Relaxed structures from a DFT study of Co(CH2CHCH2) adsorbed on Al/Co-terminated CoAl(110)

They can include metastable forms and reference structures, such as a clean host or a free molecule. Learned potentials proposed many of the starting structures, and made any amorphous part.

A slab (Al32C3Co33H5, net moment 2.8 μB), relaxed in rev-vdW-DF2 with the first 32 atoms held:
73
Lattice="9.8332 0 0 -3.2777 9.2708 0 0 0 22.5" pbc="T T F"
Al 0 0 6
Co 2.458 0 6
Al 4.917 0 6
Co 7.375 0 6
Co -0.819 2.318 6
Al 1.639 2.318 6
Co 4.097 2.318 6
Al 6.555 2.318 6
Al -1.639 4.635 6
Co 0.819 4.635 6
Al 3.278 4.635 6
Co 5.736 4.635 6
Co -2.458 6.953 6
Al 0 6.953 6
Co 2.458 6.953 6
Al 4.917 6.953 6
Co 0.819 1.159 8.007
Al 3.278 1.159 8.007
Co 5.736 1.159 8.007
Al 8.194 1.159 8.007
Al 0 3.477 8.007
Co 2.458 3.477 8.007
Al 4.917 3.477 8.007
Co 7.375 3.477 8.007
Co -0.819 5.794 8.007
Al 1.639 5.794 8.007
Co 4.097 5.794 8.007
Al 6.555 5.794 8.007
Al -1.639 8.112 8.007
Co 0.819 8.112 8.007
Al 3.278 8.112 8.007
Co 5.736 8.112 8.007
Co 2.45 0.007 10.013
Al 4.916 0 10.023
Co -0.81 2.313 10.013
Al 1.638 2.317 10.014
Co 4.086 2.324 10.014
Al 6.555 2.317 10.007
Al -1.639 4.635 10.023
Co 0.829 4.627 10.015
Al 3.287 4.648 10.003
Co 5.735 4.637 9.996
Al 0 6.953 10.008
Co 2.46 6.953 9.996
Al 4.917 6.953 10.016
Co 7.372 6.953 9.995
Co 4.098 9.268 9.995
Al 6.549 9.263 10.011
Co 5.754 1.17 11.935
Co 7.355 3.463 11.935
Co -0.816 5.815 11.935
Co 4.096 5.793 11.937
Co 0.812 8.09 11.936
Co 5.734 8.11 11.939
Co 0.826 1.169 11.989
Co 2.461 3.481 11.98
Al 8.191 1.158 12.137
Al 4.922 3.474 12.141
Al 1.634 5.799 12.141
Al 6.56 5.789 12.134
Al -1.639 8.109 12.137
Al 3.271 8.114 12.134
Al 3.328 1.119 12.18
Al -0.055 3.511 12.179
Co 1.67 2.366 13.732
H 3.688 1.496 15.432
C 2.601 1.581 15.379
H -0.093 2.127 15.447
C 0.601 2.972 15.371
H 0.143 3.962 15.42
H 2.05 0.637 15.456
C 1.968 2.806 15.684
H 2.586 3.696 15.841

A slab (Al32C3Co33H5, net moment 2.8 μB), relaxed in rev-vdW-DF2 with the first 32 atoms held:
73
Lattice="9.8332 0 0 -3.2777 9.2708 0 0 0 22.5" pbc="T T F"
Al 0 0 6
Co 2.458 0 6
Al 4.917 0 6
Co 7.375 0 6
Co -0.819 2.318 6
Al 1.639 2.318 6
Co 4.097 2.318 6
Al 6.555 2.318 6
Al -1.639 4.635 6
Co 0.819 4.635 6
Al 3.278 4.635 6
Co 5.736 4.635 6
Co -2.458 6.953 6
Al 0 6.953 6
Co 2.458 6.953 6
Al 4.917 6.953 6
Co 0.819 1.159 8.007
Al 3.278 1.159 8.007
Co 5.736 1.159 8.007
Al 8.194 1.159 8.007
Al 0 3.477 8.007
Co 2.458 3.477 8.007
Al 4.917 3.477 8.007
Co 7.375 3.477 8.007
Co -0.819 5.794 8.007
Al 1.639 5.794 8.007
Co 4.097 5.794 8.007
Al 6.555 5.794 8.007
Al -1.639 8.112 8.007
Co 0.819 8.112 8.007
Al 3.278 8.112 8.007
Co 5.736 8.112 8.007
Co 2.449 0.009 10.015
Al 4.916 0.001 10.023
Co -0.808 2.312 10.015
Al 1.64 2.319 10.014
Co 4.088 2.323 10.013
Al 6.556 2.318 10.007
Al -1.638 4.635 10.023
Co 0.828 4.628 10.013
Al 3.284 4.644 10.011
Co 5.735 4.638 9.995
Al 0 6.954 10.008
Co 2.461 6.953 9.995
Al 4.916 6.953 10.016
Co 7.373 6.953 9.996
Co 4.098 9.269 9.996
Al 6.546 9.258 10.002
Co 5.755 1.173 11.935
Co 7.356 3.466 11.935
Co -0.813 5.817 11.935
Co 4.098 5.796 11.94
Co 0.815 8.091 11.935
Co 5.737 8.114 11.937
Co 0.816 1.155 11.98
Co 2.451 3.467 11.989
Al 8.189 1.162 12.14
Al 4.919 3.477 12.137
Al 1.638 5.797 12.137
Al 6.562 5.792 12.134
Al -1.635 8.108 12.141
Al 3.273 8.118 12.134
Al 3.332 1.125 12.18
Al -0.051 3.517 12.179
Co 1.604 2.271 13.731
H 3.112 0.669 15.429
C 2.659 1.66 15.378
H -0.422 3.15 15.42
C 0.665 3.06 15.373
H 3.356 2.502 15.457
H 1.22 4.002 15.453
C 1.291 1.832 15.681
H 0.668 0.945 15.835

A slab (Al32C3Co33H5, net moment 2.8 μB), relaxed in rev-vdW-DF2 with the first 32 atoms held:
73
Lattice="9.8332 0 0 -3.2777 9.2708 0 0 0 22.5" pbc="T T F"
Al 0 0 6
Co 2.458 0 6
Al 4.917 0 6
Co 7.375 0 6
Co -0.819 2.318 6
Al 1.639 2.318 6
Co 4.097 2.318 6
Al 6.555 2.318 6
Al -1.639 4.635 6
Co 0.819 4.635 6
Al 3.278 4.635 6
Co 5.736 4.635 6
Co -2.458 6.953 6
Al 0 6.953 6
Co 2.458 6.953 6
Al 4.917 6.953 6
Co 0.819 1.159 8.007
Al 3.278 1.159 8.007
Co 5.736 1.159 8.007
Al 8.194 1.159 8.007
Al 0 3.477 8.007
Co 2.458 3.477 8.007
Al 4.917 3.477 8.007
Co 7.375 3.477 8.007
Co -0.819 5.794 8.007
Al 1.639 5.794 8.007
Co 4.097 5.794 8.007
Al 6.555 5.794 8.007
Al -1.639 8.112 8.007
Co 0.819 8.112 8.007
Al 3.278 8.112 8.007
Co 5.736 8.112 8.007
Co 2.45 0.008 10.013
Al 4.916 0 10.023
Co -0.81 2.313 10.013
Al 1.638 2.317 10.014
Co 4.085 2.324 10.014
Al 6.555 2.317 10.007
Al -1.639 4.635 10.023
Co 0.829 4.627 10.015
Al 3.287 4.648 10.002
Co 5.735 4.637 9.996
Al 0 6.953 10.008
Co 2.46 6.953 9.996
Al 4.917 6.954 10.016
Co 7.372 6.954 9.995
Co 4.098 9.268 9.995
Al 6.549 9.263 10.011
Co 5.754 1.17 11.935
Co 7.355 3.463 11.935
Co -0.816 5.816 11.935
Co 4.095 5.793 11.937
Co 0.812 8.09 11.936
Co 5.734 8.11 11.94
Co 0.826 1.169 11.989
Co 2.46 3.482 11.98
Al 8.191 1.158 12.137
Al 4.921 3.474 12.141
Al 1.634 5.799 12.141
Al 6.559 5.789 12.134
Al -1.639 8.11 12.137
Al 3.271 8.115 12.134
Al 3.327 1.12 12.181
Al -0.056 3.511 12.179
Co 1.667 2.368 13.732
H 3.692 1.522 15.436
C 2.604 1.595 15.381
H -0.096 2.113 15.443
C 0.589 2.966 15.368
H 0.121 3.95 15.415
H 2.062 0.645 15.459
C 1.958 2.814 15.683
H 2.566 3.711 15.841

A slab (Al32C3Co33H5, net moment 3.3 μB), relaxed in rev-vdW-DF2 with the first 32 atoms held:
73
Lattice="9.8332 0 0 -3.2777 9.2708 0 0 0 22.5" pbc="T T F"
Al 0 0 6
Co 2.458 0 6
Al 4.917 0 6
Co 7.375 0 6
Co -0.819 2.318 6
Al 1.639 2.318 6
Co 4.097 2.318 6
Al 6.555 2.318 6
Al -1.639 4.635 6
Co 0.819 4.635 6
Al 3.278 4.635 6
Co 5.736 4.635 6
Co -2.458 6.953 6
Al 0 6.953 6
Co 2.458 6.953 6
Al 4.917 6.953 6
Co 0.819 1.159 8.007
Al 3.278 1.159 8.007
Co 5.736 1.159 8.007
Al 8.194 1.159 8.007
Al 0 3.477 8.007
Co 2.458 3.477 8.007
Al 4.917 3.477 8.007
Co 7.375 3.477 8.007
Co -0.819 5.794 8.007
Al 1.639 5.794 8.007
Co 4.097 5.794 8.007
Al 6.555 5.794 8.007
Al -1.639 8.112 8.007
Co 0.819 8.112 8.007
Al 3.278 8.112 8.007
Co 5.736 8.112 8.007
Co 2.451 0.004 9.992
Al 4.904 0.007 10.017
Al 1.635 2.322 10.014
Co 4.09 2.324 9.991
Al 6.546 2.305 9.981
Co 9.007 2.32 10.013
Al -1.622 4.629 10.011
Co 0.819 4.641 10.015
Co 5.742 4.634 10.005
Co 2.462 6.945 10.008
Co -2.455 6.953 10.002
Al 0.006 6.959 9.996
Al 4.909 6.956 10.015
Co 4.105 9.268 10.006
Al 6.547 9.269 10.047
Al 3.281 4.645 10.051
Co 5.739 1.21 11.927
Co 0.774 8.094 11.936
Co 0.831 1.19 11.952
Co 7.345 3.436 11.957
Co 2.436 3.459 11.953
Co -0.806 5.819 11.985
Al 6.566 5.806 12.004
Co 5.643 8.073 12.037
Al 3.29 1.154 12.136
Al 8.207 1.155 12.142
Al 4.876 3.494 12.098
Al 1.652 5.785 12.147
Co 4.129 5.884 12.053
Al -1.666 8.145 12.093
Al 3.175 8.183 12.059
Al -0.005 3.482 12.198
Co 7.891 4.725 13.711
C 5.408 6.674 13.676
H 4.399 6.234 13.95
H 5.33 7.798 13.859
C 6.496 6.151 14.55
H 7.2 6.931 14.867
H 5.75 4.186 15.129
C 6.559 4.916 15.223
H 7.159 4.848 16.138

A slab (Al32C3Co33H5, net moment 0.8 μB), relaxed in rev-vdW-DF2 with the first 32 atoms held:
73
Lattice="9.8332 0 0 -3.2777 9.2708 0 0 0 22.5" pbc="T T F"
Al 0 0 6
Co 2.458 0 6
Al 4.917 0 6
Co 7.375 0 6
Co -0.819 2.318 6
Al 1.639 2.318 6
Co 4.097 2.318 6
Al 6.555 2.318 6
Al -1.639 4.635 6
Co 0.819 4.635 6
Al 3.278 4.635 6
Co 5.736 4.635 6
Co -2.458 6.953 6
Al 0 6.953 6
Co 2.458 6.953 6
Al 4.917 6.953 6
Co 0.819 1.159 8.007
Al 3.278 1.159 8.007
Co 5.736 1.159 8.007
Al 8.194 1.159 8.007
Al 0 3.477 8.007
Co 2.458 3.477 8.007
Al 4.917 3.477 8.007
Co 7.375 3.477 8.007
Co -0.819 5.794 8.007
Al 1.639 5.794 8.007
Co 4.097 5.794 8.007
Al 6.555 5.794 8.007
Al -1.639 8.112 8.007
Co 0.819 8.112 8.007
Al 3.278 8.112 8.007
Co 5.736 8.112 8.007
Co 7.359 0.01 9.99
Co 4.085 2.324 10.015
Al 6.555 2.325 10.026
Co 9.01 2.316 9.994
Al -1.631 4.637 10.013
Co 0.847 4.616 10.022
Co 5.742 4.656 9.982
Al 0.002 6.946 10.013
Co -2.454 6.951 9.988
Co 2.459 6.956 9.998
Al 4.919 6.973 9.997
Co -0.834 9.26 9.985
Al 1.631 9.266 10.025
Al 6.538 9.261 9.996
Al 1.64 2.317 10.061
Al 3.278 4.636 10.06
Co 0.725 1.102 11.923
Co 7.397 3.503 11.943
Co -0.8 5.785 11.933
Co 4.119 5.904 11.928
Co 0.804 8.079 11.947
Co 5.71 8.131 11.935
Co 5.673 1.198 11.979
Al 4.986 3.637 12.048
Al 3.162 1.041 12.066
Al -0.015 3.46 12.088
Al 1.655 5.804 12.1
Al 6.585 5.84 12.142
Al -1.669 8.076 12.146
Al 8.126 1.159 12.152
Co 2.49 3.435 12.158
Al 3.253 8.178 12.16
Co 4.445 2.144 13.671
H 2.06 3.803 13.933
C 2.7 2.967 14.361
H 2.081 2.153 14.753
H 4.203 4.436 14.997
C 3.863 3.399 15.083
C 4.686 2.398 15.649
H 4.25 1.475 16.049
H 5.672 2.664 16.035
